Relaxed structures: PdN2

In PdN2, one N atom in 32 was replaced by H, F or Br. All runs used one cell of 48 atoms, in which the atoms and the lattice relaxed.

PdN2 (Pa-3), relaxed in vdW-DF3-opt2 (Quantum ESPRESSO):
{"group": "Pa-3", "cell": {"a": 4.987}, "sites": [["N", "8c", 0.0723, 0.0723, 0.0723], ["Pd", "4b", 0, 0, 0.5]]}

PdN2 (Pa-3), relaxed in HSEsol (our DFT code):
{"group": "Pa-3", "cell": {"a": 5.003}, "sites": [["N", "8c", 0.0686, 0.0686, 0.0686], ["Pd", "4b", 0, 0, 0.5]]}

H substituting for N in PdN2 (Pa-3), 1 in 32, relaxed in r2SCAN (our DFT code) (doubtful: the k-mesh, or the interpolation on it, may be too coarse):
{"group": "R3", "cell": {"a": 14.146, "c": 8.659}, "sites": [["H", "3a", 0, 0, 0.4779], ["N", "3a", 0, 0, 0.5975], ["N", "9b", 0.0049, 0.5024, 0.4256], ["N", "9b", 0.0055, 0.5026, 0.5666], ["N", "9b", 0.0223, 0.2238, 0.474], ["N", "9b", 0.0237, 0.7278, 0.4744], ["N", "9b", 0.0354, 0.1424, 0.1447], ["N", "9b", 0.0585, 0.8698, 0.19], ["N", "9b", 0.0619, 0.3712, 0.189], ["N", "9b", 0.132, 0.6909, 0.1868], ["N", "9b", 0.1441, 0.1068, 0.8587], ["N", "9b", 0.1913, 0.0607, 0.8101], ["Pd", "3a", 0, 0, 0.0006], ["Pd", "9b", 0.0004, 0.5004, 0.998], ["Pd", "9b", 0.0818, 0.9175, 0.6635], ["Pd", "9b", 0.0829, 0.4156, 0.6649], ["Pd", "9b", 0.0835, 0.6672, 0.6648], ["Pd", "9b", 0.1661, 0.0831, 0.3302]]}

H substituting for N in PdN2 (Pa-3), 1 in 32, relaxed in PBEsol (our DFT code):
{"group": "R3", "cell": {"a": 13.787, "c": 8.421}, "sites": [["H", "3a", 0, 0, 0.4725], ["N", "3a", 0, 0, 0.5975], ["N", "9b", 0.002, 0.5009, 0.4222], ["N", "9b", 0.0041, 0.5019, 0.5726], ["N", "9b", 0.0249, 0.2229, 0.4727], ["N", "9b", 0.0254, 0.726, 0.4733], ["N", "9b", 0.0324, 0.141, 0.1414], ["N", "9b", 0.0571, 0.866, 0.191], ["N", "9b", 0.0594, 0.3677, 0.1907], ["N", "9b", 0.1353, 0.6921, 0.1889], ["N", "9b", 0.1421, 0.1086, 0.8586], ["N", "9b", 0.1924, 0.0585, 0.8073], ["Pd", "3a", 0, 0, 0.9996], ["Pd", "9b", 0, 0.5001, 0.9981], ["Pd", "9b", 0.0827, 0.9167, 0.6653], ["Pd", "9b", 0.0831, 0.416, 0.6654], ["Pd", "9b", 0.0835, 0.6672, 0.6653], ["Pd", "9b", 0.1658, 0.0828, 0.3306]]}

H substituting for N in PdN2 (Pa-3), 1 in 32, relaxed in r2SCAN+D3(BJ) (our DFT code) (doubtful: the k-mesh, or the interpolation on it, may be too coarse):
{"group": "R3", "cell": {"a": 14.032, "c": 8.589}, "sites": [["H", "3a", 0, 0, 0.4765], ["N", "3a", 0, 0, 0.5971], ["N", "9b", 0.004, 0.5019, 0.4249], ["N", "9b", 0.0049, 0.5023, 0.5681], ["N", "9b", 0.0229, 0.2236, 0.4737], ["N", "9b", 0.0241, 0.7275, 0.4743], ["N", "9b", 0.0348, 0.1422, 0.1439], ["N", "9b", 0.0583, 0.869, 0.1901], ["N", "9b", 0.0614, 0.3705, 0.1893], ["N", "9b", 0.1327, 0.691, 0.1873], ["N", "9b", 0.1436, 0.1072, 0.8585], ["N", "9b", 0.1915, 0.0603, 0.8095], ["Pd", "3a", 0, 0, 0.0003], ["Pd", "9b", 0.0003, 0.5003, 0.998], ["Pd", "9b", 0.0821, 0.9172, 0.6641], ["Pd", "9b", 0.0829, 0.4157, 0.665], ["Pd", "9b", 0.0835, 0.6671, 0.6649], ["Pd", "9b", 0.1656, 0.0828, 0.3305]]}

F substituting for N in PdN2 (Pa-3), 1 in 32, spin-polarized, relaxed in r2SCAN (our DFT code) (doubtful: the k-mesh, or the interpolation on it, may be too coarse):
{"group": "R3", "cell": {"a": 14.181, "c": 8.765}, "sites": [["F", "3a", 0, 0, 0.37], ["N", "3a", 0, 0, 0.6336], ["N", "9b", 0.0009, 0.5004, 0.5689], ["N", "9b", 0.0028, 0.5016, 0.4281], ["N", "9b", 0.0216, 0.2237, 0.4769], ["N", "9b", 0.0235, 0.7285, 0.4778], ["N", "9b", 0.0381, 0.1467, 0.1392], ["N", "9b", 0.0621, 0.3717, 0.191], ["N", "9b", 0.0623, 0.8692, 0.1867], ["N", "9b", 0.1321, 0.6916, 0.1886], ["N", "9b", 0.1469, 0.1083, 0.8656], ["N", "9b", 0.1931, 0.062, 0.8159], ["Pd", "3a", 0, 0, 0.0024], ["Pd", "9b", 0.0003, 0.5, 0.0006], ["Pd", "9b", 0.0802, 0.9188, 0.6703], ["Pd", "9b", 0.0815, 0.4144, 0.6655], ["Pd", "9b", 0.0818, 0.6671, 0.6663], ["Pd", "9b", 0.1744, 0.0867, 0.3233]]}

F substituting for N in PdN2 (Pa-3), 1 in 32, spin-polarized, relaxed in PBEsol (our DFT code):
{"group": "R3", "cell": {"a": 13.866, "c": 8.525}, "sites": [["F", "3a", 0, 0, 0.3727], ["N", "3a", 0, 0, 0.6313], ["N", "9b", 0.0011, 0.5005, 0.4236], ["N", "9b", 0.0015, 0.5006, 0.5735], ["N", "9b", 0.0235, 0.2234, 0.4753], ["N", "9b", 0.025, 0.7266, 0.4761], ["N", "9b", 0.0349, 0.1441, 0.1394], ["N", "9b", 0.0599, 0.8666, 0.1895], ["N", "9b", 0.0599, 0.3684, 0.1926], ["N", "9b", 0.1342, 0.6926, 0.1902], ["N", "9b", 0.144, 0.109, 0.8639], ["N", "9b", 0.193, 0.0598, 0.8117], ["Pd", "3a", 0, 0, 0.002], ["Pd", "9b", 0.0002, 0.5001, 0.0003], ["Pd", "9b", 0.0815, 0.918, 0.67], ["Pd", "9b", 0.0824, 0.4154, 0.6661], ["Pd", "9b", 0.0825, 0.6671, 0.6666], ["Pd", "9b", 0.1739, 0.0865, 0.3258]]}

F substituting for N in PdN2 (Pa-3), 1 in 32, spin-polarized, relaxed in r2SCAN+D3(BJ) (our DFT code) (doubtful: the k-mesh, or the interpolation on it, may be too coarse):
{"group": "R3", "cell": {"a": 14.071, "c": 8.673}, "sites": [["F", "3a", 0, 0, 0.3706], ["N", "3a", 0, 0, 0.6324], ["N", "9b", 0.0012, 0.5006, 0.5704], ["N", "9b", 0.0022, 0.5013, 0.4268], ["N", "9b", 0.0221, 0.2237, 0.4765], ["N", "9b", 0.0239, 0.728, 0.4774], ["N", "9b", 0.0373, 0.1459, 0.1392], ["N", "9b", 0.0615, 0.3708, 0.1915], ["N", "9b", 0.0616, 0.8686, 0.1875], ["N", "9b", 0.1326, 0.6917, 0.1891], ["N", "9b", 0.146, 0.1084, 0.8648], ["N", "9b", 0.1928, 0.0612, 0.8145], ["Pd", "3a", 0, 0, 0.0021], ["Pd", "9b", 0.0002, 0.5, 0.0006], ["Pd", "9b", 0.0808, 0.9184, 0.6701], ["Pd", "9b", 0.0818, 0.4148, 0.6658], ["Pd", "9b", 0.082, 0.6671, 0.6665], ["Pd", "9b", 0.1742, 0.0867, 0.3243]]}

Br substituting for N in PdN2 (Pa-3), 1 in 32, relaxed in r2SCAN (our DFT code) (doubtful: the k-mesh, or the interpolation on it, may be too coarse):
{"group": "R3", "cell": {"a": 14.389, "c": 8.912}, "sites": [["Br", "3a", 0, 0, 0.4142], ["N", "3a", 0, 0, 0.6212], ["N", "9b", 0.0064, 0.5032, 0.5649], ["N", "9b", 0.0073, 0.5039, 0.4276], ["N", "9b", 0.0228, 0.7268, 0.4789], ["N", "9b", 0.0232, 0.2294, 0.4782], ["N", "9b", 0.0406, 0.1482, 0.1353], ["N", "9b", 0.0587, 0.3697, 0.19], ["N", "9b", 0.0644, 0.869, 0.1816], ["N", "9b", 0.128, 0.6914, 0.1909], ["N", "9b", 0.1476, 0.1076, 0.8637], ["N", "9b", 0.1929, 0.0626, 0.8152], ["Pd", "3a", 0, 0, 0.0008], ["Pd", "9b", 0.0007, 0.5, 0.0003], ["Pd", "9b", 0.0821, 0.9168, 0.6763], ["Pd", "9b", 0.0828, 0.6686, 0.6659], ["Pd", "9b", 0.0828, 0.4146, 0.6655], ["Pd", "9b", 0.1842, 0.0909, 0.3201]]}

Br substituting for N in PdN2 (Pa-3), 1 in 32, relaxed in PBEsol (our DFT code):
{"group": "R3", "cell": {"a": 14.092, "c": 8.673}, "sites": [["Br", "3a", 0, 0, 0.4126], ["N", "3a", 0, 0, 0.6221], ["N", "9b", 0.0051, 0.5026, 0.4238], ["N", "9b", 0.0067, 0.5032, 0.5694], ["N", "9b", 0.0239, 0.7253, 0.4769], ["N", "9b", 0.024, 0.2283, 0.4763], ["N", "9b", 0.0378, 0.1463, 0.1361], ["N", "9b", 0.0575, 0.3671, 0.1907], ["N", "9b", 0.0623, 0.867, 0.1846], ["N", "9b", 0.1299, 0.6919, 0.1921], ["N", "9b", 0.1455, 0.1082, 0.8633], ["N", "9b", 0.1931, 0.0609, 0.8127], ["Pd", "3a", 0, 0, 0.0009], ["Pd", "9b", 0.0005, 0.5, 0.0001], ["Pd", "9b", 0.083, 0.916, 0.6749], ["Pd", "9b", 0.0832, 0.6682, 0.6658], ["Pd", "9b", 0.0834, 0.4155, 0.6657], ["Pd", "9b", 0.1828, 0.0906, 0.3225]]}

Br substituting for N in PdN2 (Pa-3), 1 in 32, relaxed in vdW-DF3-opt2 (Quantum ESPRESSO):
{"group": "R3", "cell": {"a": 14.325, "c": 8.838}, "sites": [["Br", "3a", 0, 0, 0.4122], ["N", "3a", 0, 0, 0.6228], ["N", "9b", 0.0062, 0.5033, 0.4253], ["N", "9b", 0.0069, 0.5034, 0.5672], ["N", "9b", 0.0233, 0.7258, 0.4776], ["N", "9b", 0.0237, 0.2287, 0.4774], ["N", "9b", 0.0389, 0.1471, 0.136], ["N", "9b", 0.0581, 0.3685, 0.1909], ["N", "9b", 0.0634, 0.868, 0.1835], ["N", "9b", 0.1292, 0.6919, 0.1912], ["N", "9b", 0.1464, 0.108, 0.8635], ["N", "9b", 0.1931, 0.0617, 0.8137], ["Pd", "3a", 0, 0, 0.0012], ["Pd", "9b", 0.0005, 0.4999, 0.0003], ["Pd", "9b", 0.0826, 0.9165, 0.6752], ["Pd", "9b", 0.0831, 0.6685, 0.6657], ["Pd", "9b", 0.0832, 0.4151, 0.6657], ["Pd", "9b", 0.1838, 0.0911, 0.3214]]}

Br substituting for N in PdN2 (Pa-3), 1 in 32, relaxed in r2SCAN+D3(BJ) (our DFT code) (doubtful: the k-mesh, or the interpolation on it, may be too coarse):
{"group": "R3", "cell": {"a": 14.283, "c": 8.828}, "sites": [["Br", "3a", 0, 0, 0.414], ["N", "3a", 0, 0, 0.6213], ["N", "9b", 0.0065, 0.5034, 0.4266], ["N", "9b", 0.0067, 0.5034, 0.5661], ["N", "9b", 0.0232, 0.7265, 0.478], ["N", "9b", 0.0233, 0.229, 0.4781], ["N", "9b", 0.0399, 0.1476, 0.1357], ["N", "9b", 0.0585, 0.3691, 0.1905], ["N", "9b", 0.0638, 0.8685, 0.1826], ["N", "9b", 0.1286, 0.6914, 0.1908], ["N", "9b", 0.147, 0.1077, 0.8635], ["N", "9b", 0.193, 0.0621, 0.8144], ["Pd", "3a", 0, 0, 0.0006], ["Pd", "9b", 0.0006, 0.5, 0.0002], ["Pd", "9b", 0.0825, 0.9164, 0.6758], ["Pd", "9b", 0.083, 0.6686, 0.6658], ["Pd", "9b", 0.083, 0.4148, 0.6657], ["Pd", "9b", 0.1839, 0.0909, 0.3209]]}
